Relaxed structures: R-3m YOF(01-12) on P4/nmm SrTiN2(001)

3 cells of YOF(01-12) on 5 of SrTiN2(001), with [2-1-10] along [100]; the film is strained by +2.4% and −2.8% in the plane and +0.4% along its normal. The learned potential PET-MAD placed the film on the substrate, for up to three pairs of terminations. DFT then relaxed up to 6 Å on each side of the interface, with the rest of the substrate held and the rest of the film rigid, and the same atoms of each slab alone.

The interface (36 F, 60 N, 36 O, 30 Sr, 30 Ti and 36 Y atoms), relaxed in r2SCAN+rVV10:
228
Lattice="3.877 0 0 0 19.3852 0 0 0 53.76" pbc="T T F"
Sr 0.007 1.942 6.619
Sr 0.007 5.819 6.619
Sr 0.007 9.696 6.619
Sr 0.007 13.573 6.619
Sr 0.007 17.45 6.619
N 1.942 0 6.775
N 1.942 3.877 6.775
N 1.942 7.754 6.775
N 1.942 11.631 6.775
N 1.942 15.508 6.775
Ti 1.94 0.003 8.591
Ti 1.94 3.88 8.591
Ti 1.94 7.757 8.591
Ti 1.94 11.634 8.591
Ti 1.94 15.511 8.591
N 3.875 0.002 9.251
N 1.935 1.941 9.253
N 3.875 3.879 9.251
N 1.935 5.818 9.253
N 3.875 7.756 9.251
N 1.935 9.695 9.253
N 3.875 11.633 9.251
N 1.935 13.572 9.253
N 3.875 15.51 9.251
N 1.935 17.449 9.253
Ti 0 1.94 9.909
Ti 0 5.817 9.909
Ti 0 9.694 9.909
Ti 0 13.571 9.909
Ti 0 17.448 9.909
N 0 1.939 11.737
N 0 5.816 11.737
N 0 9.693 11.737
N 0 13.57 11.737
N 0 17.447 11.737
Sr 1.939 0 11.843
Sr 1.939 3.877 11.843
Sr 1.939 7.754 11.843
Sr 1.939 11.631 11.843
Sr 1.939 15.508 11.843
Sr 0 1.939 14.333
Sr 0 5.816 14.333
Sr 0 9.693 14.333
Sr 0 13.57 14.333
Sr 0 17.447 14.333
N 1.939 0 14.44
N 1.939 3.877 14.44
N 1.939 7.754 14.44
N 1.939 11.631 14.44
N 1.939 15.508 14.44
Ti 1.939 0 16.268
Ti 1.939 3.877 16.268
Ti 1.939 7.754 16.268
Ti 1.939 11.631 16.268
Ti 1.939 15.508 16.268
N 0 0 16.934
N 1.939 1.939 16.934
N 0 3.877 16.934
N 1.939 5.816 16.934
N 0 7.754 16.934
N 1.939 9.693 16.934
N 0 11.631 16.934
N 1.939 13.57 16.934
N 0 15.508 16.934
N 1.939 17.447 16.934
Ti 0 1.939 17.601
Ti 0 5.816 17.601
Ti 0 9.693 17.601
Ti 0 13.57 17.601
Ti 0 17.447 17.601
N 0 1.939 19.429
N 0 5.816 19.429
N 0 9.693 19.429
N 0 13.57 19.429
N 0 17.447 19.429
Sr 1.939 0 19.535
Sr 1.939 3.877 19.535
Sr 1.939 7.754 19.535
Sr 1.939 11.631 19.535
Sr 1.939 15.508 19.535
Sr 0 1.939 22.025
Sr 0 5.816 22.025
Sr 0 9.693 22.025
Sr 0 13.57 22.025
Sr 0 17.447 22.025
N 1.939 0 22.132
N 1.939 3.877 22.132
N 1.939 7.754 22.132
N 1.939 11.631 22.132
N 1.939 15.508 22.132
Ti 1.933 15.503 23.949
Ti 1.94 0.003 23.962
Ti 1.935 3.877 23.955
Ti 1.935 7.763 23.955
Ti 1.942 11.62 23.953
N 1.937 1.944 24.596
N 3.874 3.893 24.636
N 1.929 5.834 24.622
N 3.872 7.776 24.619
N 0.007 11.615 24.605
N 1.937 13.553 24.627
N 3.867 15.488 24.621
N 1.934 17.43 24.616
N 0.005 19.377 24.643
N 1.943 9.695 24.67
Ti 0.005 1.943 25.304
Ti 3.853 5.839 25.282
Ti 0.016 9.7 25.324
Ti 3.872 13.542 25.274
Ti 3.869 17.432 25.288
N 0.067 1.969 27.107
N 3.796 5.871 27.095
N 3.85 13.519 27.09
Sr 2.067 15.433 27.138
N 3.859 17.378 27.102
Sr 1.899 3.982 27.207
Sr 1.977 7.766 27.193
N 0.078 9.71 27.156
Sr 1.839 11.666 27.199
Sr 1.786 19.315 27.302
F 2.812 8.234 29.548
F 2.938 15.094 29.597
O 1.35 11.873 29.706
O 1.337 5.181 29.772
O 1.311 18.448 29.848
F 3.051 1.978 29.883
Y 3.259 6.12 30.444
Y 1.268 9.792 30.395
Y 3.274 12.764 30.414
Y 1.232 16.377 30.541
Y 1.246 3.243 30.687
Y 3.225 19.226 30.676
F 1.056 7.584 31.2
O 3.221 10.569 31.215
F 1.154 14.134 31.193
F 1.202 1.102 31.43
O 3.209 4.084 31.436
O 3.184 17.088 31.389
O 3.158 12.953 32.71
O 3.118 6.494 32.766
F 1.263 9.586 32.792
O 3.164 0.022 32.9
F 1.241 16.04 32.883
F 1.247 3.107 32.983
Y 3.174 10.858 33.497
Y 3.153 4.436 33.621
Y 1.198 7.358 33.61
Y 1.225 13.796 33.618
Y 3.166 17.309 33.626
Y 1.228 0.881 33.73
F 3.17 8.668 34.332
F 3.172 2.186 34.404
O 1.207 5.285 34.431
O 1.228 11.715 34.381
F 3.168 15.074 34.352
O 1.227 18.152 34.455
O 1.224 1.123 35.928
O 1.224 7.585 35.928
O 1.224 14.046 35.928
F 3.162 4.198 35.975
F 3.162 10.66 35.975
F 3.162 17.122 35.975
Y 1.223 5.482 36.673
Y 1.223 11.943 36.673
Y 1.223 18.405 36.673
Y 3.163 1.961 36.782
Y 3.163 8.423 36.782
Y 3.163 14.885 36.782
F 1.224 3.246 37.477
O 3.162 6.321 37.526
F 1.224 9.707 37.477
O 3.162 12.782 37.526
F 1.224 16.169 37.477
O 3.162 19.244 37.526
O 3.163 2.171 39.036
O 3.163 8.633 39.036
O 3.163 15.094 39.036
F 1.224 5.247 39.082
F 1.224 11.708 39.082
F 1.224 18.17 39.082
Y 3.162 0.068 39.781
Y 3.162 6.53 39.781
Y 3.162 12.992 39.781
Y 1.224 3.01 39.89
Y 1.224 9.471 39.89
Y 1.224 15.933 39.89
O 1.223 0.907 40.634
F 3.162 4.294 40.585
O 1.223 7.369 40.634
F 3.162 10.756 40.585
O 1.223 13.83 40.634
F 3.162 17.217 40.585
O 1.224 3.238 42.141
O 1.224 9.7 42.141
O 1.224 16.161 42.141
F 3.163 6.316 42.197
F 3.163 12.778 42.197
F 3.163 19.239 42.197
Y 1.223 1.147 42.909
Y 1.223 7.608 42.909
Y 1.223 14.07 42.909
Y 3.164 4.087 42.988
Y 3.164 10.548 42.988
Y 3.164 17.01 42.988
F 1.227 5.374 43.692
F 1.227 11.835 43.692
F 1.227 18.297 43.692
O 3.162 1.996 43.772
O 3.162 8.458 43.772
O 3.162 14.919 43.772
O 3.166 4.368 45.211
O 3.166 10.83 45.211
O 3.166 17.291 45.211
F 1.222 0.903 45.296
F 1.222 7.365 45.296
F 1.222 13.826 45.296
Y 3.162 2.242 46.031
Y 1.229 5.15 46.041
Y 3.162 8.704 46.031
Y 1.229 11.611 46.041
Y 3.162 15.166 46.031
Y 1.229 18.073 46.041
O 1.226 3.126 46.785
O 1.226 9.588 46.785
O 1.226 16.049 46.785
F 3.158 6.455 46.938
F 3.158 12.917 46.938
F 3.158 19.379 46.938

The strained slab of R-3m YOF(01-12) alone (36 F, 36 O and 36 Y atoms), relaxed in r2SCAN+rVV10:
108
Lattice="3.877 0 0 0 19.3852 0 0 0 30.72" pbc="T T F"
F 3.16 2.009 6.726
F 3.154 8.471 6.726
F 3.16 14.933 6.725
O 1.214 5.346 6.885
O 1.218 11.808 6.885
O 1.216 18.269 6.885
Y 1.211 3.318 7.619
Y 3.152 6.229 7.626
Y 1.217 9.78 7.619
Y 3.156 12.691 7.626
Y 1.214 16.241 7.619
Y 3.155 19.153 7.626
F 1.219 1.111 8.349
F 1.215 7.573 8.349
F 1.219 14.035 8.349
O 3.152 4.099 8.443
O 3.156 10.561 8.443
O 3.155 17.023 8.443
O 3.156 0.014 9.88
O 3.154 6.476 9.88
O 3.156 12.937 9.88
F 1.214 3.091 9.963
F 1.217 9.553 9.962
F 1.216 16.014 9.963
Y 1.217 0.865 10.739
Y 3.153 4.383 10.665
Y 1.215 7.327 10.739
Y 3.155 10.845 10.665
Y 1.217 13.788 10.739
Y 3.155 17.306 10.665
F 3.154 2.162 11.447
F 3.155 8.623 11.447
F 3.155 15.085 11.447
O 1.215 5.234 11.504
O 1.217 11.695 11.504
O 1.216 18.157 11.504
O 1.216 1.102 13.008
O 1.216 7.563 13.008
O 1.216 14.025 13.008
F 3.154 4.177 13.055
F 3.154 10.639 13.055
F 3.154 17.101 13.055
Y 1.215 5.46 13.753
Y 1.215 11.922 13.753
Y 1.215 18.384 13.753
Y 3.155 1.94 13.862
Y 3.155 8.402 13.862
Y 3.155 14.864 13.862
F 1.216 3.225 14.557
O 3.153 6.299 14.606
F 1.216 9.686 14.557
O 3.153 12.761 14.606
F 1.216 16.148 14.557
O 3.153 19.223 14.606
O 3.155 2.15 16.116
O 3.155 8.612 16.116
O 3.155 15.073 16.116
F 1.216 5.226 16.163
F 1.216 11.687 16.163
F 1.216 18.149 16.163
Y 3.154 0.047 16.861
Y 3.154 6.509 16.861
Y 3.154 12.97 16.861
Y 1.216 2.988 16.97
Y 1.216 9.45 16.97
Y 1.216 15.912 16.97
O 1.215 0.886 17.714
F 3.154 4.273 17.665
O 1.215 7.348 17.714
F 3.154 10.734 17.665
O 1.215 13.809 17.714
F 3.154 17.196 17.665
O 1.216 3.217 19.221
O 1.216 9.678 19.221
O 1.216 16.14 19.221
F 3.155 6.295 19.277
F 3.155 12.757 19.277
F 3.155 19.218 19.277
Y 1.215 1.126 19.989
Y 1.215 7.587 19.989
Y 1.215 14.049 19.989
Y 3.156 4.066 20.068
Y 3.156 10.527 20.068
Y 3.156 16.989 20.068
F 1.219 5.353 20.772
F 1.219 11.814 20.772
F 1.219 18.276 20.772
O 3.154 1.975 20.852
O 3.154 8.437 20.852
O 3.154 14.898 20.852
O 3.158 4.347 22.291
O 3.158 10.809 22.291
O 3.158 17.27 22.291
F 1.214 0.882 22.376
F 1.214 7.344 22.376
F 1.214 13.805 22.376
Y 3.154 2.221 23.111
Y 1.221 5.129 23.121
Y 3.154 8.683 23.111
Y 1.221 11.59 23.121
Y 3.154 15.145 23.111
Y 1.221 18.052 23.121
O 1.218 3.105 23.865
O 1.218 9.566 23.865
O 1.218 16.028 23.865
F 3.15 6.434 24.018
F 3.15 12.896 24.018
F 3.15 19.358 24.018
